Relaxed surfaces of Ge4Te3Se (P2/c)

Miller indices refer to the conventional cell with roughly a = 7.3 Å, b = 8.6 Å, c = 7.3 Å, beta = 109.7°. A slab's termination, or an adsorbate's site, needn't be the most stable one. Unless it was free, the lattice is the bulk crystal's, which may come from another functional.

A (010) slab with CO added as an adsorbate (1 C, 8 Ge, 1 O, 2 Se and 6 Te atoms), relaxed in r2SCAN+rVV10 with the first 8 atoms held:
18
Lattice="7.1782 0 0 -2.4552 6.7651 0 0 0 20.6922" pbc="T T F"
Te -1.841 5.074 5.925
Se 2.975 1.691 6.097
Ge 0.56 3.386 6.193
Ge 2.935 6.761 6.193
Ge 1.885 0.106 7.744
Ge 4.066 3.277 7.744
Te -0.614 1.691 8.007
Te 1.748 5.074 8.047
Te 2.98 1.698 10.289
Te 5.329 5.068 10.291
Ge 0.711 3.322 10.66
Ge 2.993 6.667 10.672
Ge 4.365 3.313 12.147
Ge -0.419 6.528 12.108
Se 1.701 5.088 12.269
Te -0.609 1.702 12.516
C -1.739 4.973 13.855
O 5.216 5.153 14.954

A (010) slab with N added as an adsorbate (8 Ge, 1 N, 2 Se and 6 Te atoms), relaxed in RPBE with the first 8 atoms held:
17
Lattice="7.3479 0 0 -2.6036 6.8826 0 0 0 21.0897" pbc="T T F"
Te -1.953 5.162 5.916
Se 3.023 1.721 6.095
Ge 0.545 3.446 6.263
Ge 2.897 6.877 6.263
Ge 1.915 0.083 7.761
Ge 4.131 3.359 7.761
Te -0.651 1.721 8.091
Te 1.721 5.162 8.153
Te 3.407 1.4 12.982
Te -1.765 5.203 13.14
Ge 1.297 3.233 13.761
Ge 6.05 0.022 13.976
Ge 4.395 3.239 14.901
N 2.612 3.924 14.978
Ge -0.416 6.76 15.013
Te 0.029 1.664 15.687
Se 2.54 5.559 15.88

A (010) slab with N added as an adsorbate (8 Ge, 1 N, 2 Se and 6 Te atoms), relaxed in RPBE with the first 8 atoms held:
17
Lattice="7.3479 0 0 -2.6036 6.8826 0 0 0 21.0897" pbc="T T F"
Te -1.953 5.162 5.916
Se 3.023 1.721 6.095
Ge 0.545 3.446 6.263
Ge 2.897 6.877 6.263
Ge 1.915 0.083 7.761
Ge 4.131 3.359 7.761
Te -0.651 1.721 8.091
Te 1.721 5.162 8.153
Te 2.903 1.649 10.794
Te 5.262 5.346 10.77
Ge 0.857 3.588 11.243
Ge 5.525 0.259 11.299
N -1.397 5.739 12.671
Se 1.9 5.387 12.875
Te -0.505 1.991 13.112
Ge 2.42 0.264 13.216
Ge 4.893 4.245 13.269

A (010) slab with N added as an adsorbate (8 Ge, 1 N, 2 Se and 6 Te atoms), relaxed in RPBE with the first 8 atoms held:
17
Lattice="7.3479 0 0 -2.6036 6.8826 0 0 0 21.0897" pbc="T T F"
Te -1.953 5.162 5.916
Se 3.023 1.721 6.095
Ge 0.545 3.446 6.263
Ge 2.897 6.877 6.263
Ge 1.915 0.083 7.761
Ge 4.131 3.359 7.761
Te -0.651 1.721 8.091
Te 1.721 5.162 8.153
Te 2.981 1.716 10.61
Te 5.366 5.18 10.637
Ge 5.19 0.211 11.257
Ge 0.21 3.657 11.275
Ge 1.649 0.118 12.475
Ge 3.553 3.876 12.472
Se 1.222 5.505 12.912
Te 6.101 2.114 13.224
N 4.515 3.185 13.839

A (010) slab with N added as an adsorbate (8 Ge, 1 N, 2 Se and 6 Te atoms), relaxed in RPBE with the first 8 atoms held:
17
Lattice="7.3479 0 0 -2.6036 6.8826 0 0 0 21.0897" pbc="T T F"
Te -1.953 5.162 5.916
Se 3.023 1.721 6.095
Ge 0.545 3.446 6.263
Ge 2.897 6.877 6.263
Ge 1.915 0.083 7.761
Ge 4.131 3.359 7.761
Te -0.651 1.721 8.091
Te 1.721 5.162 8.153
Te 2.766 1.802 12.999
Te 5.344 5.209 13.34
Ge 5.259 0.344 13.771
Ge 0.54 3.765 13.966
Ge 1.919 0.073 15.066
N 5.421 1.757 15.06
Ge 4.126 3.183 15.075
Se 1.611 5.529 15.398
Te -0.244 2.28 16.105

A (121) slab (64 Ge, 16 Se and 48 Te atoms), relaxed in r2SCAN+rVV10 with the first 32 atoms held:
128
Lattice="11.8621 0 0 0.0452 23.5431 0 0 0 26.1159" pbc="T T F"
Ge 4.341 1.459 13.058
Ge 4.364 13.231 13.058
Ge 10.271 1.505 13.186
Ge 10.294 13.276 13.186
Te 1.471 1.471 13.343
Te 7.405 1.471 13.346
Te 4.439 4.414 13.34
Se 10.31 4.414 13.282
Ge 10.219 7.325 13.251
Ge 4.16 7.37 13.257
Te 1.494 13.243 13.343
Te 7.428 13.243 13.346
Te 4.462 16.186 13.34
Se 10.332 16.186 13.282
Ge 4.182 19.142 13.257
Ge 10.242 19.096 13.251
Se 1.575 7.357 13.433
Te 7.445 7.357 13.374
Te 4.48 10.3 13.369
Te 10.414 10.3 13.371
Se 1.597 19.129 13.433
Te 7.468 19.129 13.374
Te 4.502 22.072 13.369
Te 10.436 22.072 13.371
Ge 1.665 4.447 13.463
Ge 7.725 4.401 13.457
Ge 1.614 10.267 13.528
Ge 1.688 16.219 13.463
Ge 7.748 16.173 13.457
Ge 1.636 22.038 13.528
Ge 7.544 10.313 13.656
Ge 7.566 22.084 13.656
Te 1.516 1.494 7.237
Te 7.422 1.505 7.188
Te 10.375 4.445 7.194
Te 10.388 22.08 7.22
Te 1.546 7.398 7.329
Te 10.402 10.362 7.259
Te 1.444 13.244 7.322
Te 7.378 13.221 7.319
Te 10.243 16.129 7.331
Te 1.481 19.122 7.341
Te 4.453 22.07 7.307
Se 4.349 4.479 7.442
Te 4.487 10.362 7.358
Ge 4.309 1.272 7.537
Ge 10.206 1.335 7.455
Ge 7.62 4.28 7.467
Ge 4.296 7.053 7.53
Ge 10.135 7.446 7.519
Se 7.548 7.484 7.472
Se 4.263 16.179 7.55
Ge 4.223 18.755 7.548
Ge 10.048 18.887 7.531
Se 7.478 19.169 7.496
Ge 1.755 4.254 7.56
Ge 7.674 10.086 7.625
Ge 1.692 15.937 7.624
Ge 7.492 15.939 7.551
Ge 7.589 21.753 7.58
Ge 1.634 21.902 7.632
Ge 1.703 10.202 7.675
Ge 4.482 13.096 7.682
Ge 7.194 1.337 9.929
Ge 10.511 4.341 9.904
Ge 10.662 10.261 9.941
Ge 1.325 1.209 9.987
Ge 4.581 4.195 9.969
Ge 7.406 7.218 9.99
Ge 1.555 12.991 10.004
Ge 7.535 13.085 10.034
Ge 7.313 18.97 10.037
Ge 10.619 21.947 9.96
Se 4.529 1.552 10.071
Ge 1.423 7.207 10.052
Ge 4.653 10.177 10.104
Ge 4.476 15.924 10.105
Ge 10.412 16.002 10.054
Ge 1.352 18.984 10.071
Ge 4.59 21.942 10.063
Se 1.419 22.11 10.143
Te 10.379 1.492 10.186
Te 7.446 4.423 10.211
Se 1.478 10.38 10.187
Te 1.494 4.408 10.276
Te 4.516 7.371 10.258
Te 10.433 7.401 10.262
Te 10.343 13.249 10.349
Se 4.373 13.307 10.307
Te 1.396 16.193 10.334
Te 7.33 16.18 10.292
Te 10.372 19.14 10.263
Te 4.452 19.155 10.265
Te 7.417 22.087 10.293
Te 7.476 10.313 10.354
Ge 10.497 4.164 15.807
Ge 10.358 16.042 15.817
Se 10.435 1.598 15.883
Ge 1.371 7.148 15.936
Ge 1.93 12.843 15.929
Ge 1.086 1.422 16.018
Te 4.449 1.474 15.969
Ge 4.634 4.216 16.029
Ge 1.339 19.166 15.955
Ge 7.188 1.223 16.055
Ge 7.303 7.161 16.084
Ge 4.772 10.092 16.077
Ge 10.547 10.151 16.088
Ge 7.463 12.966 16.068
Ge 4.575 16.03 16.051
Ge 7.268 18.979 16.088
Ge 4.755 21.876 16.072
Ge 10.535 21.914 16.086
Te 1.484 4.416 16.247
Te 7.452 4.407 16.25
Te 4.527 7.371 16.195
Te 10.474 7.399 16.179
Se 7.426 10.378 16.186
Se 10.357 13.488 16.156
Te 4.511 19.133 16.206
Te 10.46 19.177 16.187
Se 7.366 22.129 16.165
Te 1.595 10.234 16.293
Te 4.536 13.267 16.315
Te 1.459 16.25 16.32
Te 7.414 16.207 16.277
Te 1.499 22.106 16.264
Ge 0.476 14.008 17.584

A (010) slab (16 Ge, 4 Se and 12 Te atoms), relaxed in r2SCAN+rVV10 with the first 16 atoms held:
32
Lattice="7.1782 0 0 -2.4552 6.7651 0 0 0 29.2148" pbc="T T F"
Te 2.975 1.691 11.395
Te -1.841 5.074 11.436
Ge 0.657 3.489 11.699
Ge 2.839 6.659 11.699
Ge 4.155 3.439 13.343
Ge -0.66 6.709 13.343
Se 1.748 5.074 13.434
Te -0.614 1.691 13.562
Te -1.841 5.074 15.653
Se 2.975 1.691 15.781
Ge 5.383 0.056 15.871
Ge 0.568 3.327 15.871
Ge 1.885 0.106 17.516
Ge 4.066 3.277 17.516
Te -0.614 1.691 17.779
Te 1.748 5.074 17.82
Te -1.841 5.074 7.025
Se 2.975 1.691 7.237
Ge 5.384 0.025 7.384
Ge 0.566 3.357 7.384
Ge 1.841 0.082 8.861
Ge 4.11 3.301 8.861
Te -0.614 1.691 9.242
Te 1.748 5.074 9.213
Te 2.975 1.691 20.002
Te -1.841 5.074 19.973
Ge 0.613 3.465 20.353
Ge 2.882 6.683 20.353
Ge 4.157 3.408 21.831
Ge -0.661 6.74 21.831
Se 1.748 5.074 21.978
Te -0.614 1.691 22.19

A (121) slab (32 Ge, 8 Se and 24 Te atoms), relaxed in r2SCAN+rVV10 with the first 16 atoms held:
64
Lattice="11.7716 0 0 -0.0228 11.8621 0 0 0 26.3272" pbc="T T F"
Ge 4.43 1.469 12.864
Ge 4.373 7.399 12.993
Ge 10.29 1.276 13.063
Te 1.474 1.561 13.147
Ge 10.325 7.336 13.058
Se 1.463 7.432 13.088
Te 4.4 10.461 13.15
Te 7.36 1.591 13.175
Te 4.411 4.533 13.152
Te 10.297 4.562 13.18
Te 7.349 7.524 13.178
Se 10.286 10.553 13.239
Ge 1.481 4.847 13.264
Ge 1.424 10.65 13.269
Ge 7.376 10.587 13.334
Ge 7.342 4.654 13.463
Te 7.306 7.412 7.236
Te 7.312 1.485 7.262
Te 10.186 10.348 7.264
Ge 9.995 1.265 7.39
Se 10.05 4.445 7.392
Ge 9.989 7.045 7.38
Ge 7.565 4.346 7.486
Ge 7.489 10.263 7.583
Ge 10.26 4.293 9.986
Ge 7.247 7.678 10.02
Ge 10.136 10.205 10.027
Ge 7.108 1.669 10.06
Te 10.296 7.411 10.139
Se 7.447 10.279 10.134
Te 10.298 1.497 10.167
Te 7.366 4.444 10.243
Te 1.459 4.467 10.243
Te 4.409 7.496 10.223
Se 4.454 1.633 10.293
Te 1.441 10.372 10.322
Ge 1.396 1.728 10.39
Ge 4.303 4.218 10.41
Ge 4.233 10.271 10.395
Ge 1.412 7.62 10.544
Ge 10.337 10.366 15.784
Ge 7.468 1.905 15.917
Ge 10.375 4.396 15.937
Ge 7.516 7.715 15.933
Se 7.317 4.49 16.034
Te 10.308 7.613 16.005
Te 4.405 1.68 16.084
Te 10.313 1.657 16.084
Te 7.339 10.49 16.104
Te 1.474 4.626 16.16
Se 4.302 7.706 16.193
Te 1.453 10.574 16.189
Ge 1.512 1.831 16.341
Ge 4.664 4.454 16.267
Ge 1.613 7.78 16.3
Ge 4.502 10.308 16.308
Ge 4.26 7.722 18.744
Ge 4.207 1.778 18.842
Se 1.721 1.679 18.935
Ge 1.776 4.858 18.937
Ge 1.76 10.941 18.947
Te 4.46 4.638 19.065
Te 1.563 7.638 19.063
Te 4.443 10.573 19.092

A (10-1) slab (16 Ge, 4 Se and 12 Te atoms), relaxed in r2SCAN+rVV10 with the first 16 atoms held:
32
Lattice="8.2507 0 0 0 8.5227 0 0 0 23.1545" pbc="T T F"
Ge 3.127 1.264 10.073
Ge 7.162 1.264 10.139
Te 1.019 3.212 10.106
Te 5.145 3.172 10.106
Ge 2.943 5.614 10.093
Ge 7.346 5.614 10.119
Se 1.019 7.349 10.106
Te 5.145 7.477 10.106
Te 3.074 1.045 13.049
Se 7.199 1.174 13.049
Ge 0.873 2.909 13.036
Te 7.199 5.31 13.049
Te 3.074 5.351 13.049
Ge 1.056 7.259 13.016
Ge 5.275 2.909 13.062
Ge 5.091 7.259 13.082
Te 3.084 5.289 7.188
Te 7.224 5.323 7.183
Te 7.224 1.017 7.284
Ge 1.157 2.838 7.346
Ge 4.989 2.84 7.336
Ge 5.189 7.152 7.336
Se 3.08 1.144 7.368
Ge 0.97 7.183 7.477
Ge 7.248 1.34 15.677
Ge 3.029 1.371 15.819
Ge 3.229 5.682 15.819
Ge 7.062 5.685 15.809
Se 5.139 7.378 15.787
Te 0.994 7.506 15.871
Te 0.995 3.199 15.972
Te 5.134 3.234 15.966

A (021) slab (24 Ge, 6 Se and 18 Te atoms), relaxed in r2SCAN+rVV10 with the first 20 atoms held:
48
Lattice="7.1782 0 0 2.2679 15.9908 0 0 0 26.4839" pbc="T T F"
Se 1.748 9.461 11.347
Te 7.698 13.41 11.425
Te 4.203 1.399 11.453
Se 2.975 5.348 11.531
Ge 6.519 10.893 12.143
Ge 1.885 3.082 12.154
Ge 7.746 6.683 12.479
Ge 5.38 14.769 12.64
Te 6.564 4.283 13.221
Te 5.337 8.278 13.225
Te 0.614 0.259 13.262
Te 4.109 12.255 13.259
Ge 4.066 5.764 13.844
Ge 8.878 13.85 14.005
Ge 5.294 1.461 14.33
Ge 2.927 9.64 14.341
Te 2.975 3.143 15.031
Se 6.471 15.185 14.953
Te 1.748 7.123 15.059
Se 7.698 11.072 15.137
Ge 2.814 14.237 7.325
Te 1.871 11.715 7.804
Se 7.898 15.557 7.987
Ge 6.884 13.338 8.754
Ge 2.926 1.03 9.052
Ge 7.766 8.987 9.182
Te 0.642 2.644 9.618
Te 5.418 10.457 9.646
Te 6.649 6.497 9.73
Te 4.172 14.587 9.716
Ge 6.67 0.197 10.269
Ge 2.72 11.656 10.471
Ge 4.469 7.965 10.594
Ge 5.374 4.002 10.789
Ge 1.804 0.54 15.695
Ge 4.977 12.568 15.89
Ge 6.726 8.877 16.013
Ge 7.687 4.345 16.215
Te 5.274 5.946 16.768
Te 4.028 10.076 16.838
Te 2.797 14.037 16.754
Te 6.536 1.898 16.866
Ge 1.68 11.546 17.302
Ge 4.253 3.512 17.432
Ge 2.562 7.195 17.73
Se 1.548 4.976 18.497
Te 7.575 8.818 18.679
Ge 6.632 6.296 19.159

A (12-1) slab (24 Ge, 6 Se and 18 Te atoms), relaxed in r2SCAN+rVV10 with the first 18 atoms held:
48
Lattice="8.2507 0 0 0.0325 14.5329 0 0 0 24.3317" pbc="T T F"
Ge 1.014 12.573 10.298
Ge 3.053 1.906 10.62
Ge 7.269 1.96 10.582
Ge 7.378 9.241 10.68
Ge 2.976 9.262 10.665
Te 1.035 3.052 12.146
Se 1.052 10.269 12.078
Te 7.248 13.954 12.15
Te 5.161 3.076 12.179
Te 3.106 6.714 12.185
Te 7.232 6.69 12.153
Te 5.177 10.344 12.182
Se 3.122 14.029 12.254
Ge 1.166 0.503 13.667
Ge 5.014 0.525 13.651
Ge 1.089 7.859 13.711
Ge 5.124 7.806 13.75
Ge 3.16 11.725 14.033
Ge 3.131 6.585 7.33
Ge 7.208 6.448 7.382
Ge 3.267 13.95 7.416
Ge 7.083 13.985 7.425
Te 3.115 4.118 8.629
Te 1.029 7.834 8.598
Te 5.184 7.828 8.638
Te 3.106 11.478 8.643
Te 1.022 0.563 8.7
Te 7.243 11.505 8.695
Se 5.14 0.451 8.774
Se 7.223 4.3 8.808
Ge 0.983 5.286 10.141
Ge 5.215 5.285 10.164
Ge 5.173 12.603 10.201
Ge 7.252 11.696 14.131
Ge 3.158 4.479 14.19
Ge 7.177 4.48 14.168
Se 5.169 5.465 15.524
Te 3.12 9.202 15.632
Se 7.252 9.314 15.558
Te 5.182 12.793 15.637
Te 3.112 1.931 15.733
Te 7.208 1.937 15.694
Te 1.026 5.648 15.702
Te 1.068 12.821 15.689
Ge 5.184 3.318 16.95
Ge 0.907 10.348 16.916
Ge 5.342 10.313 16.907
Ge 1.01 3.18 17.002

A (120) slab (24 Ge, 6 Se and 18 Te atoms), relaxed in r2SCAN+rVV10 with the first 20 atoms held:
48
Lattice="7.1969 0 0 -2.2992 15.9611 0 0 0 26.687" pbc="T T F"
Ge 1.784 3.619 11.364
Ge 4.354 11.435 11.364
Ge 3.114 7.791 11.72
Ge -1.756 15.936 11.72
Se 6.622 2.226 12.351
Te 0.65 6.263 12.426
Te 1.874 10.273 12.457
Te 3.098 14.268 12.463
Ge -0.606 8.787 13.036
Ge 4.264 0.736 13.185
Ge 5.382 4.969 13.502
Ge 0.756 12.879 13.651
Te 4.248 7.399 14.224
Te 5.472 11.393 14.23
Se 3.024 3.479 14.336
Te -0.5 15.403 14.261
Ge 1.906 5.73 14.967
Ge 4.232 13.875 14.967
Ge 0.665 2.086 15.323
Ge 2.992 10.231 15.323
Se 0.779 14.739 7.294
Ge 2.069 0.927 8.011
Ge -1.402 13.598 8.182
Te 3.162 11.843 8.824
Te 4.458 15.917 8.804
Te 0.687 4.054 8.921
Ge 2.039 14.249 9.462
Ge -0.513 6.284 9.888
Ge 5.641 2.708 10.05
Ge 0.806 10.725 9.971
Te 3.017 1.15 10.622
Te 4.294 5.132 10.652
Te -0.439 13.07 10.708
Se 5.377 9.169 10.813
Se 1.97 12.497 15.874
Te 5.352 0.573 16.035
Te 0.589 8.596 15.979
Te -0.568 4.555 16.065
Ge 4.004 2.997 16.637
Ge -0.657 10.941 16.716
Ge 0.663 15.382 16.799
Ge 5.307 7.418 17.225
Te 1.761 1.651 17.766
Te 2.888 5.749 17.883
Te 4.185 9.824 17.863
Ge 1.551 8.068 18.505
Ge 0.38 4.778 18.676
Se -0.629 6.928 19.393

A (010) slab (16 Ge, 4 Se and 12 Te atoms), relaxed in r2SCAN+rVV10 with the first 16 atoms held:
32
Lattice="7.1782 0 0 -2.4552 6.7651 0 0 0 29.2073" pbc="T T F"
Te -1.841 5.074 11.388
Se 2.975 1.691 11.516
Ge 5.383 0.056 11.606
Ge 0.568 3.327 11.606
Ge 1.885 0.106 13.251
Ge 4.066 3.277 13.251
Te -0.614 1.691 13.514
Te 1.748 5.074 13.555
Te 2.975 1.691 15.653
Te -1.841 5.074 15.693
Ge 0.657 3.489 15.956
Ge 2.839 6.659 15.956
Ge 4.155 3.439 17.601
Ge -0.66 6.709 17.601
Se 1.748 5.074 17.691
Te -0.614 1.691 17.82
Te 2.975 1.691 7.055
Te -1.841 5.074 7.093
Ge 0.666 3.468 7.474
Ge 2.829 6.68 7.474
Ge 4.133 3.428 8.943
Ge -0.637 6.72 8.943
Te -0.614 1.691 9.231
Se 1.748 5.074 9.163
Se 2.975 1.691 20.044
Te -1.841 5.074 19.976
Ge 5.36 0.045 20.264
Ge 0.59 3.337 20.264
Ge 1.894 0.085 21.733
Ge 4.057 3.297 21.733
Te -0.614 1.691 22.114
Te 1.748 5.074 22.152

A (021) slab (24 Ge, 6 Se and 18 Te atoms), relaxed in r2SCAN+rVV10 with the first 20 atoms held:
48
Lattice="7.1782 0 0 2.2679 15.9908 0 0 0 26.2808" pbc="T T F"
Te 4.109 10.007 11.317
Te 2.882 14.003 11.321
Te 6.564 1.988 11.355
Te 5.337 5.984 11.358
Ge 8.789 11.489 11.94
Ge 4.155 3.583 12.101
Ge 2.839 7.185 12.425
Ge 7.65 15.364 12.437
Se 1.748 4.919 13.049
Te 7.698 8.867 13.127
Se 2.975 0.805 13.232
Te 6.471 12.848 13.154
Ge 6.519 6.35 13.844
Ge 4.152 14.53 13.855
Ge 0.568 2.141 14.18
Ge 5.38 10.226 14.341
Te 5.337 3.736 14.926
Te 8.832 15.731 14.923
Te 4.109 7.712 14.96
Te 2.882 11.708 14.964
Ge 5.429 14.848 7.338
Te 4.279 12.394 7.743
Te 0.777 0.279 7.761
Ge 2.048 13.842 8.637
Ge 5.281 1.466 8.976
Ge 2.732 9.632 9
Te 3.018 3.223 9.534
Te 1.829 7.08 9.585
Se 7.794 10.975 9.628
Se 6.49 15.26 9.621
Ge 1.901 0.797 10.233
Ge 5.135 12.384 10.41
Ge 6.866 8.661 10.473
Ge 0.715 4.597 10.773
Ge 4.008 1.127 15.508
Ge 7.303 13.054 15.807
Ge 1.856 9.331 15.871
Ge 2.822 4.927 16.047
Te 1.705 2.501 16.747
Se 7.679 6.455 16.66
Se 6.375 10.74 16.653
Te 5.162 14.634 16.696
Ge 6.621 4.258 17.305
Ge 4.259 12.083 17.281
Ge 4.943 7.872 17.644
Te 3.946 5.445 18.52
Te 2.712 9.321 18.538
Ge 1.562 6.867 18.943

A (12-1) slab (24 Ge, 6 Se and 18 Te atoms), relaxed in r2SCAN+rVV10 with the first 24 atoms held:
48
Lattice="8.2507 0 0 0.0325 14.5329 0 0 0 27.7834" pbc="T T F"
Te 1.035 3.052 12.146
Se 1.052 10.269 12.078
Te 7.248 13.954 12.15
Te 5.161 3.076 12.179
Te 3.106 6.714 12.185
Te 7.232 6.69 12.153
Te 5.177 10.344 12.182
Se 3.122 14.029 12.254
Ge 1.166 0.503 13.667
Ge 5.014 0.525 13.651
Ge 1.089 7.859 13.711
Ge 5.124 7.806 13.75
Ge 3.16 11.725 14.033
Ge 3.237 4.473 14.132
Ge 7.085 4.495 14.117
Ge 7.194 11.672 14.072
Se 5.161 5.502 15.53
Te 3.09 1.922 15.604
Te 7.215 1.946 15.637
Te 1.035 5.577 15.634
Te 3.106 9.187 15.601
Te 1.052 12.841 15.631
Te 5.177 12.817 15.598
Se 7.232 9.262 15.705
Ge 7.238 6.507 7.333
Ge 3.126 6.593 7.316
Te 3.117 4.132 8.633
Te 1.058 7.864 8.616
Te 5.182 7.853 8.624
Se 7.238 4.376 8.738
Ge 0.978 5.326 10.092
Ge 5.253 5.367 10.08
Ge 3.1 1.934 10.731
Ge 7.22 1.862 10.776
Ge 2.98 9.189 10.829
Ge 7.366 9.166 10.837
Ge 0.917 10.365 16.946
Ge 1.031 3.136 17.008
Ge 5.304 10.342 16.954
Ge 5.151 3.064 17.052
Ge 3.03 14.164 17.703
Ge 7.305 14.205 17.691
Se 1.013 0.622 19.045
Te 5.134 0.866 19.151
Te 3.101 11.678 19.159
Te 7.225 11.667 19.167
Ge 5.157 12.938 20.468
Ge 1.045 13.024 20.45

A (120) slab (24 Ge, 6 Se and 18 Te atoms), relaxed in r2SCAN+rVV10 with the first 20 atoms held:
48
Lattice="7.1969 0 0 -2.2992 15.9611 0 0 0 26.8294" pbc="T T F"
Ge 4.142 3.082 11.306
Ge -0.484 10.992 11.455
Ge 0.634 15.225 11.772
Ge 5.504 7.174 11.92
Te 1.799 1.694 12.493
Te 3.024 5.688 12.5
Te 4.248 9.698 12.531
Se -1.724 13.735 12.606
Ge 6.654 0.025 13.236
Ge 1.784 8.17 13.237
Ge 0.543 4.526 13.593
Ge 3.114 12.342 13.592
Se -0.575 6.777 14.224
Te 5.398 2.857 14.336
Te 0.65 10.814 14.298
Te 1.874 14.824 14.329
Ge -0.606 13.338 14.909
Ge 4.264 5.287 15.058
Ge 5.382 9.52 15.375
Ge 3.055 1.469 15.523
Te 3.228 14.138 7.239
Ge 4.363 0.405 8.117
Ge 0.914 12.894 8.439
Te 5.546 11.3 8.918
Te -0.378 15.262 8.95
Se 2.94 3.433 9.117
Ge 4.414 13.657 9.637
Ge 1.954 5.614 9.899
Ge 0.797 2.209 9.991
Ge 3.076 10.258 10.093
Te -0.515 4.626 10.642
Te 5.359 0.564 10.709
Se 1.927 12.443 10.747
Te 0.614 8.579 10.757
Te 1.838 3.987 16.12
Se 2.97 8.069 16.083
Te 4.284 11.933 16.072
Te -1.784 15.886 16.187
Ge 1.822 10.254 16.736
Ge 6.4 2.342 16.839
Ge 2.944 14.898 16.93
Ge 0.484 6.855 17.192
Se 4.257 1.117 17.713
Te 5.276 5.25 17.88
Te -0.649 9.212 17.912
Ge 3.983 7.618 18.39
Ge 2.834 4.146 18.713
Te 1.669 6.374 19.59

A (010) slab (24 Ge, 6 Se and 18 Te atoms), relaxed in r2SCAN+rVV10 with the first 16 atoms held:
48
Lattice="7.1782 0 0 -2.4552 6.7651 0 0 0 37.7375" pbc="T T F"
Te -1.841 5.074 15.653
Se 2.975 1.691 15.781
Ge 5.383 0.056 15.871
Ge 0.568 3.327 15.871
Ge 1.885 0.106 17.516
Ge 4.066 3.277 17.516
Te -0.614 1.691 17.779
Te 1.748 5.074 17.82
Te 2.975 1.691 19.918
Te -1.841 5.074 19.958
Ge 0.657 3.489 20.221
Ge 2.839 6.659 20.221
Ge 4.155 3.439 21.866
Ge -0.66 6.709 21.866
Se 1.748 5.074 21.956
Te -0.614 1.691 22.085
Te -1.841 5.074 6.987
Se 2.975 1.691 7.203
Ge 5.378 0.022 7.367
Ge 0.573 3.36 7.367
Ge 1.837 0.073 8.821
Ge 4.114 3.31 8.821
Te -0.614 1.691 9.218
Te 1.748 5.074 9.197
Te 2.975 1.691 11.357
Te -1.841 5.074 11.398
Ge 0.651 3.462 11.727
Ge 2.844 6.686 11.727
Ge 4.139 3.433 13.279
Ge -0.644 6.715 13.279
Se 1.748 5.074 13.421
Te -0.614 1.691 13.55
Te -1.841 5.074 24.188
Se 2.975 1.691 24.316
Ge 5.367 0.05 24.459
Ge 0.584 3.332 24.459
Ge 1.879 0.079 26.01
Ge 4.072 3.303 26.01
Te -0.614 1.691 26.339
Te 1.748 5.074 26.38
Te 2.975 1.691 28.54
Te -1.841 5.074 28.519
Ge 0.609 3.455 28.916
Ge 2.886 6.692 28.916
Ge 4.15 3.405 30.371
Ge -0.655 6.743 30.371
Se 1.748 5.074 30.535
Te -0.614 1.691 30.751

A (10-1) slab (24 Ge, 6 Se and 18 Te atoms), relaxed in r2SCAN+rVV10 with the first 16 atoms held:
48
Lattice="8.2507 0 0 0 8.5227 0 0 0 29.0402" pbc="T T F"
Te 3.074 1.045 13.049
Se 7.199 1.174 13.049
Ge 0.873 2.909 13.036
Te 7.199 5.31 13.049
Te 3.074 5.351 13.049
Ge 1.056 7.259 13.016
Ge 5.275 2.909 13.062
Ge 5.091 7.259 13.082
Ge 3.02 1.264 16.024
Ge 7.236 1.264 15.959
Te 1.003 3.172 15.992
Te 5.128 3.212 15.992
Ge 3.204 5.614 16.005
Ge 7.052 5.614 15.979
Se 5.128 7.349 15.992
Te 1.003 7.477 15.992
Te 7.213 1.024 7.113
Te 3.081 5.301 7.09
Te 7.223 5.314 7.105
Se 3.082 1.105 7.28
Ge 1.143 2.806 7.302
Ge 5.027 2.795 7.305
Ge 5.169 7.129 7.296
Ge 1.011 7.171 7.377
Ge 7.324 0.747 9.887
Ge 2.98 0.755 9.875
Ge 3.112 5.099 9.921
Ge 7.183 5.076 9.92
Se 1.033 7.499 9.939
Te 1.024 3.178 10.045
Te 5.145 3.171 10.036
Te 5.146 7.435 10.062
Te 7.181 1.087 18.978
Te 3.052 5.345 18.995
Te 7.182 5.352 19.004
Se 3.044 1.024 19.101
Ge 0.965 3.424 19.119
Ge 5.144 3.447 19.12
Ge 1.096 7.767 19.166
Ge 5.003 7.776 19.153
Ge 3.065 1.352 21.663
Ge 7.158 1.393 21.744
Ge 2.933 5.717 21.738
Ge 7.3 5.728 21.735
Se 0.994 7.418 21.76
Te 0.996 3.222 21.95
Te 5.104 3.209 21.935
Te 5.114 7.499 21.928
